Relaxed crystal structures

RbSbCl2F2 (P2/c), relaxed in r2SCAN+rVV10:
{"group": "P2/c", "cell": {"a": 6.141, "b": 6.043, "c": 8.109, "beta": 106.12}, "sites": [["Rb", "2e", 0, 0.128, 0.25], ["Sb", "2f", 0.5, 0.6255, 0.25], ["Cl", "4g", 0.2205, 0.3492, 0.9418], ["F", "4g", 0.3159, 0.1411, 0.6125]]}

RbTl2SbF6 (Fm-3m), relaxed in r2SCAN+rVV10:
{"group": "Fm-3m", "cell": {"a": 9.487}, "sites": [["Sb", "4a", 0, 0, 0], ["Rb", "4b", 0.5, 0.5, 0.5], ["Tl", "8c", 0.25, 0.25, 0.25], ["F", "24e", 0.2283, 0, 0]]}

RbTl2SbF6 (P1), relaxed in r2SCAN+rVV10:
{"group": "P1", "cell": {"a": 5.873, "b": 5.418, "c": 6.376, "alpha": 82.98, "beta": 79.68, "gamma": 93.57}, "sites": [["Sb", "1a", 0.96, 0.96, 0.026], ["Tl", "1a", 0.4794, 0.4967, -0.0301], ["Tl", "1a", 0.0196, 0.491, 0.4995], ["Rb", "1a", 0.4913, 0.0462, 0.5006], ["F", "1a", 0.6126, 0.5604, 0.5831], ["F", "1a", 0.1829, 0.2157, 0.833], ["F", "1a", 0.2426, 0.9635, 0.1797], ["F", "1a", 0.7719, 0.0909, 0.7956], ["F", "1a", 0.8702, 0.2714, 0.168], ["F", "1a", 0.1381, 0.7537, 0.8041]]}

RbTl2SbF6 (Cm), relaxed in r2SCAN+rVV10:
{"group": "Cm", "cell": {"a": 7.726, "b": 7.987, "c": 6.561, "beta": 101.85}, "sites": [["Rb", "2a", 0, 0, 0], ["Tl", "4b", 0.2261, 0.2316, 0.5081], ["Sb", "2a", 0.5184, 0, 0.0141], ["F", "2a", 0.2843, 0, 0.8272], ["F", "2a", 0.8635, 0, 0.5786], ["F", "4b", 0.0444, 0.318, 0.7927], ["F", "4b", 0.3893, 0.1803, 0.1517]]}

RbTl2SbF6 (P1), relaxed in r2SCAN+rVV10:
{"group": "P1", "cell": {"a": 6.787, "b": 5.954, "c": 6.199, "alpha": 60.38, "beta": 66.55, "gamma": 89.37}, "sites": [["Sb", "1a", 0, 0, 0], ["Tl", "1a", 0.5239, 0.5301, 0.9742], ["Tl", "1a", 0.7182, 0.2512, 0.5236], ["Rb", "1a", 0.2495, 0.7282, 0.5146], ["F", "1a", 0.8964, 0.8784, 0.3944], ["F", "1a", 0.2735, 0.1751, 0.9765], ["F", "1a", 0.8678, 0.3221, 0.0174], ["F", "1a", 0.6803, 0.7371, 0.2027], ["F", "1a", 0.1225, 0.6634, 0.132], ["F", "1a", 0.3956, 0.1929, 0.4547]]}

RbTl2SbF6 (P1), relaxed in r2SCAN+rVV10:
{"group": "P1", "cell": {"a": 6.462, "b": 6.102, "c": 6.277, "alpha": 62, "beta": 68.19, "gamma": 90.34}, "sites": [["Sb", "1a", 0, 0, 0], ["Tl", "1a", 0.4998, 0.5407, 0.9775], ["Rb", "1a", 0.7253, 0.2717, 0.5161], ["Tl", "1a", 0.2561, 0.774, 0.4994], ["F", "1a", 0.8989, 0.9236, 0.3705], ["F", "1a", 0.3013, 0.1515, 0.9763], ["F", "1a", 0.8632, 0.314, -0.0183], ["F", "1a", 0.6662, 0.7666, 0.1877], ["F", "1a", 0.1044, 0.66, 0.1727], ["F", "1a", 0.3615, 0.2072, 0.4198]]}

RbTl2SbF6 (P1), relaxed in r2SCAN+rVV10:
{"group": "P1", "cell": {"a": 6.442, "b": 6.36, "c": 4.894, "alpha": 92.51, "beta": 97.53, "gamma": 91.33}, "sites": [["Sb", "1a", 0, 0, 0], ["Tl", "1a", 0.4697, 0.5421, 0.9639], ["Tl", "1a", 0.9606, 0.5178, 0.5139], ["Rb", "1a", 0.4979, 0.05, 0.5133], ["F", "1a", 0.0555, 0.1231, 0.3799], ["F", "1a", 0.2845, 0.1562, 0.9826], ["F", "1a", 0.8389, 0.2832, -0.033], ["F", "1a", 0.7555, 0.8576, 0.1753], ["F", "1a", 0.1872, 0.7758, 0.1964], ["F", "1a", 0.5866, 0.4613, 0.4354]]}

RbTlSbF5 (Cm), relaxed in r2SCAN+rVV10:
{"group": "Cm", "cell": {"a": 10.016, "b": 6.209, "c": 4.581, "beta": 92.18}, "sites": [["Rb", "2a", 0, 0, 0], ["Tl", "2a", 0.3215, 0, 0.6262], ["Sb", "2a", 0.6665, 0, 0.3686], ["F", "2a", 0.5279, 0, 0.0547], ["F", "4b", 0.0362, 0.2585, 0.5044], ["F", "4b", 0.2452, 0.2684, 0.0937]]}

RbTl2SbF6 (P1), relaxed in r2SCAN+rVV10:
{"group": "P1", "cell": {"a": 6.708, "b": 6.209, "c": 6.236, "alpha": 59.21, "beta": 64.98, "gamma": 89.29}, "sites": [["Sb", "1a", 0, 0, 0], ["Rb", "1a", 0.5117, 0.5211, 0.9774], ["Tl", "1a", 0.7275, 0.2492, 0.5115], ["Tl", "1a", 0.2502, 0.7403, 0.5043], ["F", "1a", 0.8682, 0.8542, 0.4154], ["F", "1a", 0.271, 0.1476, 1.0019], ["F", "1a", 0.867, 0.3086, 0.0338], ["F", "1a", 0.6761, 0.7212, 0.2002], ["F", "1a", 0.1169, 0.6737, 0.1264], ["F", "1a", 0.3868, 0.0989, 0.5153]]}

RbPbSbF6 (Imm2), relaxed in r2SCAN+rVV10:
{"group": "Imm2", "cell": {"a": 4.039, "b": 6.241, "c": 12.197}, "sites": [["Rb", "2a", 0, 0, 0], ["Pb", "2a", 0, 0, 0.3306], ["Sb", "2a", 0, 0, 0.6631], ["F", "4d", 0, 0.2, 0.5278], ["F", "4d", 0, 0.2712, 0.8252], ["F", "4d", 0, 0.2942, 0.1734]]}

RbTlSbF5 (Cm), relaxed in r2SCAN+rVV10:
{"group": "Cm", "cell": {"a": 10.057, "b": 6.253, "c": 4.525, "beta": 93.15}, "sites": [["Tl", "2a", 0, 0, 0], ["Rb", "2a", 0.3208, 0, 0.6079], ["Sb", "2a", 0.6711, 0, 0.36], ["F", "2a", 0.5231, 0, 0.0624], ["F", "4b", 0.0514, 0.2502, 0.5056], ["F", "4b", 0.2404, 0.2655, 0.0785]]}
